Relaxed structures: P63mc GaN(10-10) on I4/mmm Ba2ZrS4(001)

3 cells of GaN(10-10) on 2 of Ba2ZrS4(001), with [0001] along [010]; the film is strained by +3.9% and −4.3% in the plane and −0.1% along its normal. The learned potential PET-MAD placed the film on the substrate, for up to three pairs of terminations. DFT then relaxed up to 6 Å on each side of the interface, with the rest of the substrate held and the rest of the film rigid, and the same atoms of each slab alone.

The interface (12 Ba, 42 Ga, 42 N, 24 S and 6 Zr atoms), relaxed in r2SCAN+rVV10:
126
Lattice="4.9585 0 0 0 9.917 0 0 0 53.76" pbc="T T F"
S 4.952 4.953 6.653
S 4.952 9.911 6.653
Ba 2.486 2.478 7.087
Ba 2.486 7.436 7.087
S 0.006 2.477 9.227
Zr 0.003 4.956 9.191
S 2.48 4.956 9.226
S 0.006 7.435 9.227
Zr 0.003 9.915 9.191
S 2.48 9.915 9.226
Ba 2.479 2.479 11.462
Ba 2.479 7.438 11.462
S 0 0 11.805
S 0 4.958 11.805
S 2.479 2.479 14.529
S 2.479 7.438 14.529
Ba 0 0 14.872
Ba 0 4.958 14.872
S 2.479 0 17.108
S 0 2.479 17.108
Zr 2.479 2.479 17.108
S 2.479 4.958 17.108
S 0 7.438 17.108
Zr 2.479 7.438 17.108
Ba 0 0 19.344
Ba 0 4.958 19.344
S 2.479 2.479 19.687
S 2.479 7.438 19.687
S 0 0 22.41
S 0 4.958 22.41
Ba 2.479 2.479 22.753
Ba 2.479 7.438 22.753
S 2.472 0.006 24.944
S 2.472 4.953 24.944
Zr 4.944 0.015 24.962
S 4.931 2.479 25.035
Zr 4.944 4.944 24.962
S 4.939 7.438 24.995
Ba 2.455 7.438 27.155
Ba 2.395 2.48 27.411
S 0.081 4.996 27.558
S 0.081 9.881 27.559
Ga 4.565 0.777 29.781
N 2.69 0.875 29.773
N 2.69 4.089 29.773
Ga 4.565 4.186 29.781
N 2.716 7.44 29.785
Ga 4.538 7.44 30.098
N 0.234 2.481 30.552
Ga 2.173 5.739 30.609
Ga 2.173 9.142 30.609
Ga 2.169 2.482 30.688
N 0.249 5.781 30.701
N 0.249 9.099 30.701
Ga 4.627 2.481 32.472
N 2.708 5.784 32.522
N 2.707 9.097 32.522
N 2.708 2.482 32.555
Ga 4.628 5.769 32.566
Ga 4.628 9.111 32.566
N 0.235 0.849 33.392
Ga 2.162 0.827 33.413
N 0.234 4.113 33.392
Ga 2.162 4.137 33.413
N 0.233 7.44 33.405
Ga 2.162 7.44 33.399
N 2.709 0.83 35.273
Ga 4.636 0.827 35.259
N 2.709 4.136 35.273
Ga 4.636 4.133 35.259
N 2.709 7.441 35.273
Ga 4.636 7.439 35.259
N 0.23 2.482 36.147
N 0.23 5.787 36.147
N 0.23 9.093 36.147
Ga 2.158 2.482 36.161
Ga 2.158 5.788 36.161
Ga 2.158 9.094 36.161
N 2.709 2.483 38.025
Ga 4.636 2.48 38.011
N 2.709 5.789 38.025
Ga 4.636 5.786 38.011
N 2.709 9.094 38.025
Ga 4.636 9.091 38.011
N 0.23 0.829 38.899
Ga 2.158 0.83 38.913
N 0.23 4.134 38.899
Ga 2.158 4.135 38.913
N 0.23 7.44 38.899
Ga 2.158 7.441 38.913
N 2.709 0.83 40.777
Ga 4.636 0.827 40.763
N 2.709 4.136 40.777
Ga 4.636 4.133 40.763
N 2.709 7.441 40.777
Ga 4.636 7.439 40.763
N 0.23 2.482 41.651
Ga 2.158 2.482 41.665
N 0.23 5.787 41.651
Ga 2.158 5.788 41.665
N 0.23 9.093 41.651
Ga 2.158 9.094 41.665
N 2.719 2.48 43.526
Ga 4.652 2.48 43.524
N 2.719 5.786 43.526
Ga 4.652 5.786 43.524
N 2.719 9.092 43.526
Ga 4.652 9.092 43.524
N 0.227 0.827 44.402
Ga 2.146 0.828 44.365
N 0.227 4.133 44.402
Ga 2.146 4.134 44.365
N 0.227 7.439 44.402
Ga 2.146 7.439 44.365
N 2.736 0.827 46.273
Ga 4.655 0.827 46.338
N 2.736 4.132 46.273
Ga 4.655 4.133 46.338
N 2.736 7.438 46.273
Ga 4.655 7.438 46.338
Ga 2.018 2.479 46.886
Ga 2.018 5.785 46.886
Ga 2.018 9.091 46.886
N 0.222 2.48 47.133
N 0.222 5.785 47.133
N 0.222 9.091 47.133

The strained slab of P63mc GaN(10-10) alone (42 Ga and 42 N atoms), relaxed in r2SCAN+rVV10:
84
Lattice="4.9585 0 0 0 9.917 0 0 0 30.72" pbc="T T F"
N 2.696 0.831 6.701
N 2.696 4.137 6.701
N 2.696 7.443 6.701
Ga 4.494 0.831 6.919
Ga 4.495 4.137 6.919
Ga 4.494 7.443 6.92
N 0.249 2.484 7.548
Ga 2.17 2.484 7.48
N 0.249 5.79 7.549
Ga 2.169 5.79 7.48
N 0.249 9.095 7.548
Ga 2.17 9.095 7.48
N 2.698 2.485 9.425
N 2.699 5.79 9.425
N 2.698 9.096 9.425
Ga 4.614 2.484 9.452
Ga 4.614 5.79 9.452
Ga 4.614 9.095 9.452
N 0.231 0.831 10.294
Ga 2.162 0.832 10.296
N 0.23 4.137 10.294
Ga 2.162 4.138 10.296
N 0.23 7.443 10.294
Ga 2.162 7.443 10.296
N 2.702 0.833 12.17
Ga 4.63 0.83 12.156
N 2.702 4.139 12.17
Ga 4.63 4.136 12.156
N 2.702 7.445 12.17
Ga 4.63 7.442 12.156
N 0.223 2.485 13.044
N 0.223 5.79 13.044
N 0.223 9.096 13.044
Ga 2.151 2.486 13.058
Ga 2.151 5.791 13.058
Ga 2.151 9.097 13.058
N 2.702 2.486 14.922
Ga 4.63 2.483 14.908
N 2.702 5.792 14.922
Ga 4.63 5.789 14.908
N 2.702 9.098 14.922
Ga 4.63 9.095 14.908
N 0.223 0.832 15.796
Ga 2.151 0.833 15.81
N 0.223 4.138 15.796
Ga 2.151 4.138 15.81
N 0.223 7.443 15.796
Ga 2.151 7.444 15.81
N 2.702 0.833 17.674
Ga 4.63 0.83 17.66
N 2.702 4.139 17.674
Ga 4.63 4.136 17.66
N 2.702 7.445 17.674
Ga 4.63 7.442 17.66
N 0.223 2.485 18.548
N 0.223 5.79 18.548
N 0.223 9.096 18.548
Ga 2.151 2.486 18.562
Ga 2.151 5.791 18.562
Ga 2.151 9.097 18.562
N 2.713 2.483 20.423
Ga 4.645 2.483 20.422
N 2.713 5.789 20.423
Ga 4.645 5.789 20.422
N 2.713 9.095 20.423
Ga 4.645 9.095 20.422
N 0.221 0.831 21.299
Ga 2.139 0.831 21.262
N 0.221 4.136 21.299
Ga 2.139 4.137 21.262
N 0.221 7.442 21.299
Ga 2.139 7.442 21.262
N 2.729 0.83 23.17
Ga 4.649 0.83 23.235
N 2.729 4.136 23.17
Ga 4.649 4.136 23.235
N 2.729 7.441 23.17
Ga 4.649 7.441 23.235
Ga 2.011 2.483 23.784
Ga 2.011 5.788 23.784
Ga 2.011 9.094 23.784
N 0.215 2.483 24.03
N 0.215 5.788 24.03
N 0.215 9.094 24.03
